Relaxed structures from a DFT study of a Ga dangling bond (backed by three As) near the interface of Al2O3 on In0.5Ga0.5As(110)

They can include metastable forms and reference structures, such as a clean host or a free molecule. Learned potentials proposed many of the starting structures, and made any amorphous part.

A periodic cell (Al120As108Ga60H7In48O180, net moment 1 μB), relaxed in HSE06:
523
Lattice="11.849 12.4576 0 -11.849 12.4576 0 0.4713 -0.3127 30.4117" pbc="T T T"
As 1.654 4.132 0.153
As 1.633 8.232 0.195
As -4.486 8.258 0.183
As 7.362 8.259 0.185
As 1.653 16.589 0.153
As 1.631 20.69 0.195
As -10.213 12.442 0.312
As 1.636 12.441 0.314
As -4.034 16.594 0.432
As 7.816 16.594 0.433
Ga 3.102 6.192 0.493
Ga 3.101 18.649 0.493
Ga -2.771 14.361 0.648
Ga 9.078 14.362 0.648
Ga -2.946 6.45 0.66
Ga -2.899 10.02 0.724
Ga 8.949 10.022 0.726
Ga -2.948 18.908 0.663
Ga -9.115 10.3 0.832
Ga 2.734 10.299 0.836
As -4.093 12.276 0.831
As 7.756 12.277 0.833
Ga -9.085 14.557 0.878
Ga 2.763 14.556 0.879
H -3.27 12.289 2.106
H 8.578 12.292 2.108
In 0.233 4.131 2.362
In 0.282 8.219 2.444
In 0.233 16.589 2.363
In 0.281 20.677 2.443
In -5.78 8.212 2.472
In 6.069 8.212 2.474
In -11.673 12.361 2.495
In 0.176 12.361 2.498
In -5.725 16.622 2.502
In 6.123 16.622 2.502
As -1.35 2.033 2.629
As -1.401 6.199 2.558
As 4.45 6.167 2.584
As -1.388 10.242 2.64
As -7.431 10.258 2.612
As 4.418 10.258 2.619
As -1.349 14.49 2.628
As -7.377 14.572 2.628
As 4.472 14.572 2.629
As 4.449 18.624 2.583
As -1.402 18.656 2.559
As -1.389 22.701 2.641
In -5.994 12.395 2.697
In 5.854 12.395 2.7
As 1.7 4.113 4.58
Ga -2.805 6.182 4.634
As -4.21 8.238 4.589
As 1.745 8.214 4.624
As 7.638 8.238 4.591
As -10.117 12.394 4.623
As 1.733 12.393 4.626
Ga -2.837 14.471 4.648
Ga 9.011 14.471 4.648
As -4.179 16.559 4.619
As 1.7 16.572 4.581
As 7.669 16.56 4.618
Ga -2.805 18.639 4.636
As 1.744 20.672 4.622
Ga 3.134 6.147 4.662
Ga -8.771 10.301 4.696
Ga -2.844 10.308 4.657
Ga 3.078 10.301 4.705
Ga 9.004 10.309 4.659
As -4.239 12.397 4.669
As 7.608 12.397 4.671
Ga -8.776 14.505 4.697
Ga 3.073 14.505 4.698
Ga 3.134 18.606 4.661
As -1.473 2.01 6.718
In 0.12 4.089 6.672
As -1.469 6.166 6.718
As 4.471 6.155 6.731
In -5.784 8.231 6.692
In 0.121 8.24 6.677
In 6.064 8.23 6.694
As -7.373 10.316 6.726
As -1.467 10.326 6.708
As 4.475 10.315 6.738
In -11.718 12.401 6.696
In 0.133 12.4 6.7
As -1.47 14.467 6.718
In -5.777 16.546 6.711
In 0.121 16.548 6.674
In 6.071 16.547 6.71
As -1.469 18.624 6.72
As 4.471 18.614 6.73
In 0.119 20.698 6.674
As -1.468 22.784 6.709
In -5.795 12.406 6.777
In 6.052 12.405 6.779
As -7.394 14.482 6.756
As 4.455 14.482 6.758
As 1.691 4.088 8.778
Ga -2.829 6.162 8.802
Ga 3.069 6.16 8.771
As -4.192 8.239 8.776
As 1.705 8.242 8.764
As 7.656 8.239 8.778
Ga -8.768 10.314 8.768
Ga -2.832 10.322 8.777
Ga 3.084 10.311 8.788
Ga 9.015 10.322 8.778
As -10.137 12.394 8.784
As -4.197 12.401 8.84
As 1.714 12.392 8.789
As 7.648 12.4 8.844
Ga -8.779 14.479 8.823
Ga -2.823 14.469 8.807
Ga 3.068 14.478 8.824
Ga 9.02 14.469 8.806
As -4.195 16.539 8.802
As 1.694 16.548 8.779
As 7.652 16.541 8.801
Ga -2.83 18.619 8.804
Ga 3.07 18.621 8.771
As 1.703 20.701 8.76
As 4.461 6.156 10.809
In -5.796 8.228 10.849
As -7.368 10.317 10.798
As -1.482 10.323 10.843
As 4.477 10.313 10.83
As 4.461 18.616 10.81
As -1.487 22.78 10.844
In 0.126 -0.062 10.872
As -1.482 2.011 10.892
In 0.124 4.076 10.887
As -1.465 6.161 10.884
In 0.126 8.25 10.858
In 6.052 8.227 10.851
In -5.812 12.416 10.911
In 0.134 12.393 10.881
In 6.033 12.411 10.916
As -7.413 14.475 10.903
As -1.471 14.47 10.89
As 4.432 14.471 10.904
In -5.8 16.536 10.878
In 0.13 16.537 10.889
In 6.041 16.534 10.873
As -1.465 18.618 10.886
In 0.123 20.707 10.854
As 1.757 4.081 12.947
Ga -2.869 6.147 12.941
Ga 3.109 6.158 12.862
As 1.759 8.248 12.906
Ga -8.689 10.313 12.869
Ga -2.936 10.341 12.851
Ga 3.168 10.312 12.925
Ga 8.908 10.339 12.852
As -10.1 12.361 12.936
Ga 3.11 18.621 12.867
As 1.754 20.707 12.899
As -4.242 8.217 12.954
As 7.604 8.215 12.957
As -4.268 12.432 13.017
As 1.754 12.358 12.951
As 7.566 12.423 13.029
Ga -8.741 14.448 13.013
Ga 3.109 14.447 13.018
Ga -2.868 14.472 12.957
Ga 8.967 14.465 12.959
As 1.762 16.541 12.951
As 7.591 16.545 12.985
As -4.248 16.552 12.992
Ga -2.858 18.613 12.95
In 0.069 8.293 14.901
As -1.578 10.284 14.861
As -7.276 10.38 14.889
In 0.01 12.333 14.898
In 11.851 12.336 14.884
In 0.088 20.764 14.92
As -1.579 22.739 14.856
As -1.397 2.038 14.952
In 0.183 4.09 15.029
As -1.44 6.146 14.978
As 4.371 6.154 14.974
In -5.847 8.207 15.044
As 4.559 10.361 14.995
As -1.388 14.498 14.958
In 0.193 16.552 15.036
As -1.421 18.615 14.987
As 4.377 18.615 14.98
In 6.005 8.197 15.05
As -7.396 14.446 15.149
In -5.859 16.535 15.091
In 5.992 16.537 15.089
As 4.455 14.448 15.153
In -5.62 12.442 15.313
In 6.223 12.438 15.336
Ga 2.585 6.396 16.678
Ga -8.851 10.266 16.74
Ga 2.605 18.893 16.695
Ga 2.973 10.161 16.865
Ga -2.918 10.271 16.933
Ga 8.939 10.276 16.931
As -10.225 12.347 16.924
As 1.654 12.323 16.931
Ga -2.842 6.044 17.006
Ga -9.045 14.472 17.019
Ga 2.81 14.469 17.026
As -3.957 16.322 16.953
As 7.889 16.324 16.954
Ga -2.833 18.498 17.006
As 1.347 20.91 17.135
As -4.281 8.082 17.174
As 7.582 8.079 17.168
As 1.269 8.366 17.161
Ga -2.315 14.28 17.246
Ga 9.535 14.288 17.247
As 1.474 4.215 17.319
As 1.484 16.693 17.327
As -4.033 12.451 17.439
As 7.824 12.454 17.447
H -7.914 10.339 18.018
H -4.727 16.435 18.25
H 7.11 16.43 18.247
O 3.574 6.62 18.298
O -1.52 9.977 18.298
O 3.579 19.091 18.333
O -1.512 22.434 18.297
O -1.091 2.794 18.445
O -1.094 15.25 18.443
O -1.898 5.531 18.848
O -1.894 17.992 18.849
O -8.454 13.909 18.902
O 3.394 13.907 18.906
Al -0.549 4.404 19.071
O -1.388 12.912 19.064
O 10.463 12.911 19.067
O -6.87 16.521 19.137
O 4.977 16.516 19.147
Al -0.551 16.856 19.061
Al -0.868 11.327 19.22
Al 10.989 11.327 19.218
Al -9.751 12.595 19.291
Al 2.093 12.591 19.29
Al 3.798 5.294 19.402
Al 3.79 17.739 19.41
Al 3.844 7.875 19.504
O 5.148 9.064 19.527
Al -4.812 8.439 19.624
Al 7.036 8.454 19.601
O -6.682 9.023 19.59
Al 3.862 20.305 19.573
Al -2.115 9.095 19.734
O -3.805 9.867 19.693
O 8.05 9.876 19.683
O 0.79 11.17 19.742
Al -2.111 21.556 19.733
O 0.797 23.627 19.739
O -3.093 7.653 19.876
O -3.091 20.119 19.879
Al -0.7 1.801 19.953
Al -0.699 14.258 19.952
Al -7.835 15.145 19.992
Al 4.015 15.137 20
O -5.585 11.564 20.074
O 6.268 11.564 20.081
O 2.781 4.093 20.229
O 3.21 11.259 20.211
O 2.776 16.538 20.239
O 1.097 1.358 20.268
Al -2.857 6.019 20.253
O 2.284 8.348 20.33
Al -6.993 10.609 20.341
O -8.647 11.277 20.255
O 1.097 13.813 20.27
Al -2.856 18.484 20.252
O 2.3 20.825 20.347
O 0.705 5.696 20.419
Al 4.862 10.61 20.357
O -5.917 14.759 20.428
O 5.929 14.752 20.43
Al -5.616 16.477 20.397
Al 6.231 16.469 20.407
O 0.727 18.172 20.43
O -4.509 5.377 20.539
O 4.522 6.538 20.48
Al 1.893 10.088 20.515
O -4.509 17.844 20.532
O 4.521 18.958 20.52
Al 1.892 22.562 20.543
O -0.925 3.592 20.723
O -0.572 8.526 20.674
O -0.914 16.057 20.719
O -0.565 20.989 20.678
O -1.784 10.722 20.773
O 10.069 10.723 20.774
Al -3.756 11.193 20.771
Al 8.1 11.195 20.77
Al -5.539 13.131 20.765
Al 6.313 13.129 20.775
Al 0.783 7.385 20.892
Al 0.794 19.854 20.908
O -3.811 12.975 21.12
O 8.041 12.977 21.125
O -5.155 7.941 21.398
O 6.675 7.964 21.369
Al 1.658 4.616 21.488
Al 1.658 17.076 21.496
Al 5.913 6.338 21.581
Al 5.93 18.776 21.608
O -1.186 13.656 21.695
O 10.666 13.652 21.698
O -8.311 14.601 21.673
O 3.538 14.596 21.681
Al 1.847 1.785 21.793
Al 1.845 14.245 21.795
O -2.025 5.922 21.869
O -6.429 16.98 21.897
O 5.436 16.96 21.922
O -2.021 18.382 21.868
Al -0.661 9.938 21.973
Al -0.667 22.395 21.98
O 1.198 9.953 22.142
O -6.876 10.182 22.112
O 4.971 10.18 22.117
O -6.618 12.866 22.078
O 5.227 12.861 22.083
Al -1.637 4.19 22.236
Al -2.842 13.862 22.235
Al 9.011 13.861 22.24
Al -1.632 16.649 22.233
O 1.19 22.411 22.157
O -4.099 10.479 22.401
O 7.753 10.48 22.4
O 1.132 3.203 22.516
Al 6.453 9.252 22.549
O 1.131 15.661 22.521
Al -5.399 9.249 22.552
O -3.105 15.595 22.608
O 8.742 15.593 22.613
O 2.616 5.438 22.716
O 0.568 7.075 22.708
O 2.618 17.892 22.728
O 0.571 19.54 22.721
Al -1.219 7.146 22.996
O -10.44 12.96 22.963
O 1.409 12.963 22.964
Al -7.037 14.424 22.992
Al 4.811 14.423 23
Al -1.218 19.603 23.001
Al -0.387 12.877 23.059
Al 11.463 12.874 23.061
O 5.182 6.6 23.155
O -1.421 8.874 23.185
Al -7.096 11.603 23.242
Al 4.751 11.602 23.25
O 5.188 19.046 23.176
O -1.426 21.331 23.19
Al 4.315 5.032 23.327
O -0.805 11.235 23.291
O 11.04 11.235 23.298
Al 4.314 17.483 23.341
O -0.721 4.378 23.718
Al 1.961 9.663 23.712
O -2.909 12.889 23.714
O 8.94 12.889 23.718
O -0.72 16.838 23.72
Al 1.96 22.119 23.723
O 2.884 8.181 23.829
O 2.887 20.638 23.836
Al 1.958 6.62 23.909
O -5.404 14.422 23.884
O 6.442 14.417 23.89
Al 1.96 19.076 23.921
Al -3.898 11.383 23.952
Al 7.952 11.383 23.955
O -7.575 15.874 24.036
O 4.271 15.87 24.048
O -8.651 10.899 24.136
O 3.199 10.896 24.135
Al 7.592 15.748 24.114
Al -4.254 15.752 24.11
O -5.718 8.726 24.183
O 6.138 8.723 24.177
O -5.597 11.687 24.189
O 6.253 11.684 24.192
O -7.764 13.191 24.159
O 4.083 13.188 24.166
Al 0.464 2.99 24.295
Al 0.463 15.448 24.298
O -0.67 1.554 24.371
Al 4.521 7.647 24.395
O -0.671 14.012 24.37
Al 4.521 20.102 24.405
Al -9.507 13.021 24.486
Al 2.339 13.023 24.489
O -1.726 6.703 24.616
Al -1.131 10.037 24.594
O -1.727 19.16 24.62
Al -1.133 22.494 24.6
O -4.923 17.203 24.654
O 6.928 17.2 24.659
O 3.596 6.025 24.901
O 0.696 9.686 24.909
O 3.591 18.482 24.912
O 0.693 22.142 24.916
O 2.06 2.238 24.954
O -2.982 10.276 24.953
O 8.867 10.275 24.956
O 2.058 14.696 24.962
Al -2.346 13.735 25.226
Al 9.506 13.734 25.228
Al -0.616 5.332 25.256
Al -5.849 13.127 25.267
Al 5.998 13.121 25.274
O -3.032 15.37 25.349
Al -0.617 17.79 25.26
O 0.904 6.394 25.384
O 8.816 15.367 25.352
O 0.902 18.852 25.393
Al -8.157 15.247 25.569
Al 3.69 15.244 25.58
O 0.242 3.838 25.852
Al -5.299 8.497 25.898
Al 6.55 8.497 25.895
O 0.239 16.296 25.856
Al -8.53 11.033 25.976
Al 3.318 11.032 25.974
O -9.8 12.262 26.041
O 2.048 12.259 26.041
O -4.134 12.925 25.953
O 7.713 12.921 25.957
O -4.326 7.002 26.069
Al -2.577 7.024 26.147
O -7.031 8.166 26.123
O 4.817 8.17 26.113
O -4.326 19.46 26.068
Al -2.577 19.482 26.151
O -6.921 11.464 26.302
O 4.926 11.466 26.303
O -6.838 14.259 26.332
O 5.01 14.257 26.339
Al -5.002 17.76 26.283
Al 6.848 17.759 26.288
O -1.076 10.312 26.368
O -1.078 22.77 26.374
Al 3.778 5.612 26.632
Al 3.777 18.069 26.643
O 2.991 3.987 26.729
O 2.989 16.444 26.739
O -1.653 5.642 26.751
O 2.519 9.712 26.819
Al 0.653 9.945 26.764
Al -2.866 10.093 26.776
Al 8.981 10.093 26.78
O -1.654 18.099 26.755
O 2.519 22.17 26.822
Al 0.652 22.403 26.77
O -4.713 9.811 26.912
O 7.134 9.81 26.912
O -1.766 13.869 26.875
O 10.084 13.867 26.877
O 5.368 5.437 27.066
Al 1.179 6.815 27.131
O 5.368 17.89 27.071
Al 1.179 19.273 27.139
Al 1.321 3.666 27.246
Al -2.87 15.5 27.152
Al 8.978 15.498 27.154
O -2.399 8.364 27.271
Al 1.318 16.123 27.251
O -2.401 20.821 27.275
O 2.896 6.963 27.422
O 2.895 19.422 27.431
Al 3.735 8.564 27.503
O -4.126 16.754 27.48
O 7.724 16.753 27.484
Al 3.735 21.023 27.509
O 0.301 8.273 27.575
O 0.3 20.731 27.581
Al -6.092 10.728 27.678
Al 5.756 10.726 27.678
Al -3.929 12.793 27.716
Al 7.917 12.791 27.719
O 0.943 1.974 27.817
Al -10.091 12.776 27.823
Al 1.756 12.774 27.823
O 0.941 14.431 27.818
O 0.742 5.268 27.94
O 0.74 17.725 27.945
O -2.776 11.461 27.967
O 0.497 11.455 27.955
O 9.071 11.461 27.971
O 0.498 23.914 27.956
Al -6.889 13.659 28.076
Al 4.958 13.658 28.081
Al -0.765 1.851 28.236
O -8.455 13 28.242
O 3.391 13 28.244
Al -0.767 14.308 28.236
O -1.448 3.501 28.306
Al -0.993 5.203 28.337
O -5.565 12.327 28.287
O 6.282 12.324 28.291
O -3.807 14.438 28.27
O 8.041 14.437 28.272
O -1.449 15.958 28.306
Al -0.995 17.66 28.341
O -7.107 9.576 28.469
O 4.741 9.572 28.465
Al -1.186 8.247 28.608
Al -1.188 20.705 28.612
Al -1.129 11.475 28.774
Al 10.72 11.476 28.775
Al -4.898 15.764 28.852
Al 6.951 15.763 28.855
O -6.417 15.015 29.019
O 5.433 15.013 29.024
O -1.339 6.598 29.337
O -1.341 19.056 29.34
O -1.271 9.806 29.476
O -1.154 13.159 29.492
O 10.696 13.161 29.493
O -1.271 22.265 29.479
H 4.647 5.888 29.753
H 4.645 18.345 29.752
